Relaxed structures: Rh(001) on ZrO2(101) (tetragonal zirconia structure)

The metal film is strained to fit the substrate, and the learned potential PET-MAD placed it. DFT then relaxed the substrate's upper half and the film's two nearest planes, with the rest of the film rigid.

The substrate's slab alone (36 O and 18 Zr atoms), relaxed in r2SCAN+rVV10:
54
Lattice="-6.3211 3.5935 0 -6.3211 -7.187 0 0 0 26.3502" pbc="T T F"
O -7.342 -5.202 5.5
O -7.342 -1.609 5.5
O -7.342 1.985 5.5
O -10.836 -3.549 5.751
O -4.515 -3.549 5.751
O -4.515 0.044 5.751
Zr -5.489 -5.314 6.36
Zr -5.489 -1.721 6.36
Zr -5.489 1.873 6.36
Zr -8.568 -3.667 6.455
Zr -8.568 -0.074 6.455
Zr -2.247 -0.074 6.455
O -9.403 -5.397 7.049
O -9.403 -1.803 7.049
O -3.082 -1.803 7.049
O -6.687 -3.484 7.276
O -6.687 0.109 7.276
O -0.366 0.109 7.276
O -5.256 -5.293 8.438
O -5.256 -1.699 8.438
O -5.256 1.894 8.438
O -8.82 -3.593 8.737
O -8.82 0 8.737
O -2.499 0 8.737
Zr -6.514 -3.594 9.327
Zr -9.674 -1.797 9.327
Zr -3.353 -1.797 9.327
Zr -6.514 0 9.327
Zr -0.193 0 9.327
Zr -3.353 1.797 9.327
O -7.405 -5.387 9.935
O -7.405 -1.793 9.935
O -7.405 1.8 9.935
O -10.94 -3.496 10.213
O -4.619 -3.496 10.213
O -4.619 0.098 10.213
O -9.519 -5.284 11.379
O -9.519 -1.69 11.379
O -3.198 -1.69 11.379
O -6.782 -3.594 11.605
O -6.782 -0.001 11.605
O -0.461 -0.001 11.605
Zr -7.636 -5.45 12.194
Zr -7.636 -1.856 12.194
Zr -7.636 1.737 12.194
Zr -10.716 -3.528 12.296
Zr -4.395 -3.528 12.296
Zr -4.395 0.065 12.296
O -5.363 -5.35 12.909
O -5.363 -1.756 12.909
O -5.363 1.837 12.909
O -8.853 -3.426 13.143
O -8.853 0.167 13.143
O -2.532 0.167 13.143

The strained film alone (40 Rh atoms), relaxed in r2SCAN+rVV10:
40
Lattice="-6.3211 3.5935 0 -6.3211 -7.187 0 0 0 26.3502" pbc="T T F"
Rh -7.929 -6.005 15.39
Rh -5.401 -5.287 15.39
Rh -11.09 -4.209 15.39
Rh -8.561 -3.49 15.39
Rh -6.033 -2.771 15.39
Rh -3.505 -2.053 15.39
Rh -9.193 -0.975 15.39
Rh -6.665 -0.256 15.39
Rh -4.137 0.463 15.39
Rh -7.297 2.259 15.39
Rh -6.353 -6.905 17.281
Rh -9.514 -5.108 17.281
Rh -6.985 -4.39 17.281
Rh -4.457 -3.671 17.281
Rh -10.146 -2.593 17.281
Rh -7.617 -1.874 17.281
Rh -5.089 -1.156 17.281
Rh -2.561 -0.437 17.281
Rh -8.249 0.641 17.281
Rh -5.721 1.36 17.281
Rh -7.935 -6.007 19.226
Rh -5.407 -5.288 19.226
Rh -11.095 -4.21 19.226
Rh -8.567 -3.492 19.226
Rh -6.039 -2.773 19.226
Rh -3.51 -2.054 19.226
Rh -9.199 -0.976 19.226
Rh -6.671 -0.257 19.226
Rh -4.142 0.461 19.226
Rh -7.303 2.258 19.226
Rh -6.355 -6.905 21.12
Rh -9.515 -5.109 21.12
Rh -6.987 -4.39 21.12
Rh -4.458 -3.671 21.12
Rh -10.147 -2.593 21.12
Rh -7.619 -1.875 21.12
Rh -5.09 -1.156 21.12
Rh -2.562 -0.437 21.12
Rh -8.251 0.641 21.12
Rh -5.723 1.36 21.12
